Relaxed structures from a DFT study of SiCl3N(CH3)2 adsorbed on Si-terminated hexagonal MoSi2(10-11)

They can include metastable forms and reference structures, such as a clean host or a free molecule. Learned potentials proposed many of the starting structures, and made any amorphous part.

A slab (C2Cl3H6Mo18NSi43), relaxed in rev-vdW-DF2 with the first 27 atoms held:
73
Lattice="10.3614 0 0 -1.1248 10.3002 0 0 0 25" pbc="T T F"
Si 4.466 0.665 6
Si 9.451 2.389 6.018
Si 7.545 4.098 6
Si 2.169 5.822 6.018
Si 0.262 7.532 6
Si 5.248 9.255 6.018
Si 1.502 1.751 6.596
Si 4.58 5.184 6.596
Si 7.659 8.617 6.596
Si 7.383 1.099 7.139
Mo 5.476 2.832 7.148
Si 0.1 4.532 7.139
Mo 8.555 6.265 7.148
Si 3.179 7.965 7.139
Mo 1.273 9.699 7.148
Mo 9.818 0.487 7.717
Mo 2.536 3.92 7.717
Mo 5.614 7.354 7.717
Si 3.408 1.566 8.296
Mo 8.417 3.292 8.287
Si 6.487 4.999 8.296
Mo 1.134 6.726 8.287
Si -0.796 8.433 8.296
Mo 4.213 10.159 8.287
Si 0.491 2.657 8.839
Si 3.57 6.09 8.839
Si 6.649 9.524 8.839
Si 1.391 0.373 9.374
Si 6.366 2.108 9.43
Si 4.47 3.806 9.373
Si 9.442 5.537 9.432
Si 7.55 7.24 9.374
Si 2.161 8.971 9.43
Si 8.769 1.482 10.086
Si 1.487 4.915 10.087
Si 4.568 8.343 10.08
Mo 2.343 2.559 10.479
Mo 5.424 5.987 10.47
Mo 8.501 9.427 10.479
Si 4.273 0.844 10.586
Si 7.353 4.274 10.598
Si 0.07 7.708 10.592
Mo 6.703 0.193 11.171
Mo 9.783 3.625 11.183
Mo 2.501 7.059 11.184
Mo 5.26 3.054 11.615
Mo 8.334 6.49 11.616
Mo 1.056 9.921 11.614
Si 0.318 1.28 11.832
Si 3.403 4.719 11.837
Si 6.467 8.145 11.844
Si 7.658 2.401 12.235
Si 0.372 5.841 12.23
Si 3.458 9.275 12.217
Si 8.765 0.02 12.828
Si 3.227 1.734 12.825
Si 1.501 3.454 12.826
Si 6.283 5.191 12.834
Si 4.561 6.905 12.827
Si 9.38 8.611 12.828
H 1.646 7.149 14.719
H 3.137 5.299 15.262
H 2.007 8.789 15.302
Cl 4.37 10.263 15.508
C 2.083 7.723 15.555
N 3.481 7.323 15.732
H 4.67 5.607 16.112
C 3.612 5.897 16.057
Cl 6.51 7.763 16.078
Si 4.604 8.43 16.397
H 1.485 7.527 16.464
H 3.121 5.654 17.017
Cl 4.363 8.694 18.424

A slab (C2Cl3H6Mo18NSi43), relaxed in rev-vdW-DF2 with the first 27 atoms held:
73
Lattice="10.3614 0 0 -1.1248 10.3002 0 0 0 25" pbc="T T F"
Si 4.466 0.665 6
Si 9.451 2.389 6.018
Si 7.545 4.098 6
Si 2.169 5.822 6.018
Si 0.262 7.532 6
Si 5.248 9.255 6.018
Si 1.502 1.751 6.596
Si 4.58 5.184 6.596
Si 7.659 8.617 6.596
Si 7.383 1.099 7.139
Mo 5.476 2.832 7.148
Si 0.1 4.532 7.139
Mo 8.555 6.265 7.148
Si 3.179 7.965 7.139
Mo 1.273 9.699 7.148
Mo 9.818 0.487 7.717
Mo 2.536 3.92 7.717
Mo 5.614 7.354 7.717
Si 3.408 1.566 8.296
Mo 8.417 3.292 8.287
Si 6.487 4.999 8.296
Mo 1.134 6.726 8.287
Si -0.796 8.433 8.296
Mo 4.213 10.159 8.287
Si 0.491 2.657 8.839
Si 3.57 6.09 8.839
Si 6.649 9.524 8.839
Si 1.391 0.373 9.373
Si 6.363 2.104 9.432
Si 4.471 3.807 9.374
Si 9.444 5.538 9.43
Si 7.549 7.24 9.373
Si 2.162 8.975 9.43
Si 8.77 1.482 10.087
Si 1.489 4.91 10.08
Si 4.566 8.35 10.086
Mo 2.345 2.554 10.47
Mo 5.423 5.993 10.479
Mo 8.501 9.426 10.479
Si 4.274 0.841 10.598
Si 7.353 4.275 10.592
Si 0.07 7.711 10.586
Mo 6.705 0.192 11.183
Mo 9.784 3.626 11.183
Mo 2.499 7.06 11.17
Mo 5.255 3.057 11.616
Mo 8.339 6.489 11.613
Mo 1.057 9.921 11.615
Si 0.325 1.286 11.838
Si 3.388 4.712 11.844
Si 6.476 8.147 11.832
Si 7.655 2.408 12.232
Si 0.38 5.842 12.216
Si 3.454 9.269 12.235
Si 8.785 0.022 12.826
Si 3.203 1.759 12.834
Si 1.482 3.474 12.826
Si 6.301 5.178 12.827
Si 4.561 6.887 12.827
Si 9.386 8.601 12.825
H 8.903 3.842 14.691
H -0.034 1.948 15.252
H 9.306 5.469 15.284
C 9.35 4.401 15.533
Cl 1.339 6.878 15.51
N 0.374 3.961 15.719
C 0.462 2.533 16.046
H 1.509 2.211 16.1
Cl 3.413 4.322 16.082
H 8.74 4.218 16.437
Si 1.523 5.036 16.393
H -0.036 2.306 17.006
Cl 1.28 5.298 18.42

A slab (C2Cl3H6Mo18NSi43), relaxed in rev-vdW-DF2 with the first 27 atoms held:
73
Lattice="10.3614 0 0 -1.1248 10.3002 0 0 0 25" pbc="T T F"
Si 4.466 0.665 6
Si 9.451 2.389 6.018
Si 7.545 4.098 6
Si 2.169 5.822 6.018
Si 0.262 7.532 6
Si 5.248 9.255 6.018
Si 1.502 1.751 6.596
Si 4.58 5.184 6.596
Si 7.659 8.617 6.596
Si 7.383 1.099 7.139
Mo 5.476 2.832 7.148
Si 0.1 4.532 7.139
Mo 8.555 6.265 7.148
Si 3.179 7.965 7.139
Mo 1.273 9.699 7.148
Mo 9.818 0.487 7.717
Mo 2.536 3.92 7.717
Mo 5.614 7.354 7.717
Si 3.408 1.566 8.296
Mo 8.417 3.292 8.287
Si 6.487 4.999 8.296
Mo 1.134 6.726 8.287
Si -0.796 8.433 8.296
Mo 4.213 10.159 8.287
Si 0.491 2.657 8.839
Si 3.57 6.09 8.839
Si 6.649 9.524 8.839
Si 1.391 0.373 9.374
Si 6.365 2.107 9.43
Si 4.47 3.806 9.373
Si 9.443 5.538 9.431
Si 7.55 7.24 9.373
Si 2.161 8.971 9.43
Si 8.769 1.483 10.086
Si 1.487 4.914 10.086
Si 4.566 8.346 10.084
Mo 2.343 2.558 10.478
Mo 5.425 5.989 10.47
Mo 8.499 9.426 10.48
Si 4.273 0.843 10.588
Si 7.353 4.274 10.595
Si 0.073 7.707 10.591
Mo 6.701 0.194 11.175
Mo 9.782 3.626 11.181
Mo 2.505 7.057 11.184
Mo 5.259 3.056 11.616
Mo 8.338 6.488 11.615
Mo 1.054 9.922 11.614
Si 0.317 1.282 11.834
Si 3.4 4.717 11.834
Si 6.47 8.144 11.839
Si 7.657 2.405 12.234
Si 0.378 5.839 12.236
Si 3.456 9.276 12.223
Si 8.77 0.022 12.826
Si 3.225 1.74 12.829
Si 1.493 3.455 12.826
Si 6.291 5.186 12.829
Si 4.569 6.899 12.828
Si 9.382 8.605 12.821
H 5.303 9.641 14.97
H 6.632 7.641 15.34
Cl 1.548 7.824 15.543
H 3.605 9.706 15.514
C 4.605 9.326 15.765
N 4.603 7.864 15.852
Cl 3.36 5.05 15.979
H 5.914 6.224 16.142
C 5.935 7.321 16.133
Si 3.22 7.042 16.43
H 4.932 9.79 16.714
H 6.322 7.681 17.105
Cl 2.977 7.2 18.469

A slab (C2Cl3H6Mo18NSi43), relaxed in rev-vdW-DF2 with the first 27 atoms held:
73
Lattice="10.3614 0 0 -1.1248 10.3002 0 0 0 25" pbc="T T F"
Si 4.466 0.665 6
Si 9.451 2.389 6.018
Si 7.545 4.098 6
Si 2.169 5.822 6.018
Si 0.262 7.532 6
Si 5.248 9.255 6.018
Si 1.502 1.751 6.596
Si 4.58 5.184 6.596
Si 7.659 8.617 6.596
Si 7.383 1.099 7.139
Mo 5.476 2.832 7.148
Si 0.1 4.532 7.139
Mo 8.555 6.265 7.148
Si 3.179 7.965 7.139
Mo 1.273 9.699 7.148
Mo 9.818 0.487 7.717
Mo 2.536 3.92 7.717
Mo 5.614 7.354 7.717
Si 3.408 1.566 8.296
Mo 8.417 3.292 8.287
Si 6.487 4.999 8.296
Mo 1.134 6.726 8.287
Si -0.796 8.433 8.296
Mo 4.213 10.159 8.287
Si 0.491 2.657 8.839
Si 3.57 6.09 8.839
Si 6.649 9.524 8.839
Si 1.392 0.373 9.373
Si 6.365 2.105 9.432
Si 4.47 3.807 9.373
Si 9.442 5.538 9.43
Si 7.549 7.239 9.372
Si 2.161 8.972 9.431
Si 8.764 1.484 10.091
Si 1.484 4.915 10.086
Si 4.564 8.35 10.087
Mo 2.343 2.559 10.477
Mo 5.421 5.993 10.476
Mo 8.502 9.423 10.471
Si 4.274 0.841 10.591
Si 7.355 4.267 10.592
Si 0.071 7.708 10.59
Mo 6.703 0.194 11.184
Mo 9.783 3.625 11.183
Mo 2.499 7.06 11.18
Mo 5.26 3.055 11.613
Mo 8.338 6.488 11.612
Mo 1.054 9.922 11.617
Si 0.322 1.288 11.829
Si 3.397 4.714 11.832
Si 6.472 8.145 11.832
Si 0.377 5.843 12.234
Si 3.454 9.275 12.236
Si 7.658 2.41 12.272
Si 8.78 0.016 12.798
Si 3.216 1.741 12.823
Si 1.495 3.463 12.83
Si 6.31 5.178 12.809
Si 4.57 6.887 12.831
Si 9.381 8.606 12.827
H 6.188 0.449 14.894
H 5.27 2.731 14.959
H 7.769 0.111 15.649
N 7.177 2.148 15.64
Cl 8.995 4.628 15.583
C 6.859 0.72 15.727
H 6.219 4.043 15.699
C 5.972 2.975 15.774
Cl 10.194 1.521 15.857
Si 8.628 2.753 16.319
H 6.348 0.476 16.677
H 5.465 2.794 16.741
Cl 8.537 2.906 18.371

A slab (C2Cl3H6Mo18NSi43), relaxed in rev-vdW-DF2 with the first 27 atoms held:
73
Lattice="10.3614 0 0 -1.1248 10.3002 0 0 0 25" pbc="T T F"
Si 4.466 0.665 6
Si 9.451 2.389 6.018
Si 7.545 4.098 6
Si 2.169 5.822 6.018
Si 0.262 7.532 6
Si 5.248 9.255 6.018
Si 1.502 1.751 6.596
Si 4.58 5.184 6.596
Si 7.659 8.617 6.596
Si 7.383 1.099 7.139
Mo 5.476 2.832 7.148
Si 0.1 4.532 7.139
Mo 8.555 6.265 7.148
Si 3.179 7.965 7.139
Mo 1.273 9.699 7.148
Mo 9.818 0.487 7.717
Mo 2.536 3.92 7.717
Mo 5.614 7.354 7.717
Si 3.408 1.566 8.296
Mo 8.417 3.292 8.287
Si 6.487 4.999 8.296
Mo 1.134 6.726 8.287
Si -0.796 8.433 8.296
Mo 4.213 10.159 8.287
Si 0.491 2.657 8.839
Si 3.57 6.09 8.839
Si 6.649 9.524 8.839
Si 1.391 0.373 9.374
Si 6.363 2.103 9.432
Si 4.471 3.805 9.372
Si 9.443 5.538 9.431
Si 7.549 7.24 9.373
Si 2.161 8.973 9.431
Si 8.768 1.482 10.086
Si 1.485 4.915 10.084
Si 4.562 8.35 10.089
Mo 2.342 2.56 10.476
Mo 5.423 5.99 10.473
Mo 8.499 9.425 10.479
Si 4.276 0.835 10.592
Si 7.353 4.274 10.591
Si 0.07 7.707 10.589
Mo 6.704 0.19 11.186
Mo 9.781 3.626 11.18
Mo 2.499 7.061 11.177
Mo 5.257 3.055 11.614
Mo 8.337 6.487 11.616
Mo 1.058 9.92 11.614
Si 0.321 1.281 11.835
Si 3.391 4.712 11.833
Si 6.478 8.149 11.827
Si 7.659 2.41 12.232
Si 0.376 5.841 12.232
Si 3.459 9.275 12.266
Si 8.788 0.022 12.828
Si 3.22 1.74 12.812
Si 1.489 3.455 12.832
Si 6.3 5.177 12.828
Si 4.562 6.88 12.802
Si 9.391 8.6 12.825
H 6.157 0.846 14.838
H 5.938 8.873 15.041
H 4.563 1.231 15.528
Cl 2.109 7.07 15.58
N 4.016 9.492 15.646
C 5.465 0.622 15.667
H 4.963 7.597 15.811
C 5.213 8.666 15.846
Cl 1.026 10.214 15.925
Si 2.555 8.923 16.337
H 5.952 0.915 16.616
H 5.699 8.887 16.815
Cl 2.676 8.715 18.383
